Relaxed point defects in ZnGa2SiAs4 (I-42m)

Each is one defect in a periodic cell, named by the atoms that it adds and removes. Nearby atoms may have rearranged, and its site needn't be the most stable one. Unless it was free, the lattice is the bulk crystal's, which may come from another functional.

One interstitial F atom (As24FGa12Si6Zn6, charge -1), loosely relaxed in r2SCAN:
49
Lattice="2.8187 -8.456 -5.563 2.8187 8.456 -5.563 8.456 -2.8187 5.563" pbc="T T T"
Ga 5.606 -2.814 -8.317
Ga 8.443 -0.013 -8.342
Ga 5.636 2.888 -8.262
As 7.023 -4.248 -6.913
As 4.258 -1.355 -6.889
As 9.937 -1.356 -6.893
As 7.031 1.395 -6.899
As 4.392 4.4 -6.811
Si 5.652 -5.625 -5.556
Zn 8.49 -2.802 -5.567
Si 5.659 0.024 -5.551
Zn 2.883 2.897 -5.614
Zn 2.814 -2.812 -5.545
As 7.015 -6.99 -4.208
As 4.271 -4.267 -4.212
As 9.923 -4.256 -4.196
As 7.042 -1.35 -4.21
As 12.677 -1.326 -4.161
As 4.262 1.392 -4.227
As 9.957 1.391 -4.175
As 7.042 4.153 -4.17
As 4.16 7.049 -4.166
Ga 8.453 -5.621 -2.776
Ga 5.654 -2.811 -2.816
Ga 11.29 -2.796 -2.771
Ga 2.81 0.014 -2.829
Ga 8.484 0.026 -2.771
Ga 5.634 2.788 -2.756
Ga 8.445 5.613 -2.793
Ga 11.325 2.812 -2.691
As 4.234 -1.392 -1.471
As 9.838 -7.077 -1.355
As 7.085 -4.166 -1.353
As 1.463 1.45 -1.358
As 9.856 -1.42 -1.343
As 7.121 1.467 -1.337
As 9.858 4.223 -1.327
Zn 11.258 -11.226 0.017
Si 8.478 -8.448 0.032
Zn 5.678 -5.663 0.016
Si 8.474 -2.801 0.009
Zn 5.65 0.014 -0.044
Si 8.492 2.844 0.017
Si 3.055 -2.581 0.238
F 4.084 -1.557 1.305
As 7.1 -1.447 1.349
As 9.809 -4.196 1.361
As 9.837 1.443 1.366
Ga 8.462 -0.007 2.781

One interstitial F atom (As24FGa12Si6Zn6, charge +1), loosely relaxed in r2SCAN:
49
Lattice="2.8187 -8.456 -5.563 2.8187 8.456 -5.563 8.456 -2.8187 5.563" pbc="T T T"
Ga 5.186 2.891 -8.356
Ga 5.672 -2.801 -8.313
As 7.099 -4.255 -6.983
As 9.731 -1.255 -7.013
As 4.077 4.395 -6.887
As 4.21 -1.531 -6.803
F 6.458 0.592 -6.263
Si 5.825 -5.675 -5.635
Zn 8.464 -2.803 -5.58
Si 11.161 0 -5.624
Si 5.589 5.666 -5.558
Zn 2.821 2.817 -5.497
Zn 2.759 -2.976 -5.435
Si 5.476 -0.27 -5.276
As 7.266 -7.023 -4.361
As 12.504 -1.413 -4.269
As 9.801 1.405 -4.318
As 6.968 4.255 -4.27
As 9.935 -4.248 -4.224
As 4.22 7.071 -4.228
As 4.541 -4.436 -4.061
As 7.06 -1.461 -4.081
As 4.234 1.334 -4.133
Ga 5.673 -8.265 -3.05
Ga 8.545 -5.635 -2.788
Ga 8.521 0.011 -2.787
Ga 5.699 2.778 -2.799
Ga 11.106 2.901 -2.83
Ga 8.342 5.7 -2.816
Ga 11.265 -2.885 -2.697
Ga 2.821 -0.028 -2.689
Ga 5.748 -2.836 -2.639
As 4.547 -6.193 -2.253
As 7.167 1.444 -1.388
As 9.74 4.287 -1.377
As 9.836 -7.144 -1.327
As 7.266 -4.162 -1.311
As 4.22 -1.477 -1.311
As 9.897 -1.418 -1.327
As 1.483 1.461 -1.316
Zn 5.649 -5.489 -0.133
Zn 5.824 -0.091 -0.076
Zn 11.245 -11.232 -0.03
Si 8.579 -2.805 0.048
Si 8.487 2.833 0.003
As 9.87 -4.226 1.429
As 7.156 -1.486 1.388
As 9.848 1.473 1.39
Ga 8.495 -0.003 2.805

One interstitial F atom (As24FGa12Si6Zn6, atomic moments summing to 0.5 μB), loosely relaxed in r2SCAN:
49
Lattice="2.8187 -8.456 -5.563 2.8187 8.456 -5.563 8.456 -2.8187 5.563" pbc="T T T"
Ga 5.654 -2.787 -8.328
As 9.826 -1.34 -6.951
As 7.028 -4.255 -6.949
As 4.22 -1.379 -6.927
As 4.242 4.278 -6.93
F 6.558 0.571 -6.06
Si 5.663 -5.62 -5.593
Zn 8.428 -2.812 -5.557
Zn 14.069 -2.802 -5.567
Zn 2.848 2.833 -5.543
Si 5.61 5.635 -5.549
Si 5.432 -0.282 -5.238
As 7.158 -6.991 -4.374
As 4.277 -4.176 -4.322
As 9.933 -4.233 -4.217
As 12.611 -1.349 -4.243
As 9.867 1.347 -4.247
As 6.987 4.246 -4.221
As 4.256 7.042 -4.219
As 4.196 1.341 -4.114
As 6.984 -1.524 -4.033
Ga 5.737 -8.38 -2.946
Ga 2.754 -5.525 -2.918
Ga 8.474 -5.619 -2.818
Ga 11.274 -2.769 -2.768
Ga 8.471 -0.02 -2.786
Ga 5.651 2.799 -2.769
Ga 11.222 2.808 -2.79
Ga 8.411 5.652 -2.782
Ga 5.607 -2.947 -2.671
Ga 2.767 -0.032 -2.701
As 4.777 -6.389 -2.055
As 9.808 -7.092 -1.393
As 7.146 1.457 -1.391
As 9.815 4.217 -1.372
As 7.19 -4.175 -1.298
As 4.184 -1.482 -1.329
As 9.868 -1.403 -1.326
As 1.422 1.462 -1.333
Zn 11.203 -5.612 -0.07
Zn 5.738 -0.039 -0.104
Si 8.422 -8.453 -0.046
Zn 5.704 -5.561 0.017
Si 8.518 -2.782 0.029
Si 8.481 2.836 0.002
As 9.828 -4.206 1.379
As 7.094 -1.449 1.355
As 9.851 1.468 1.366
Ga 8.462 0.008 2.774
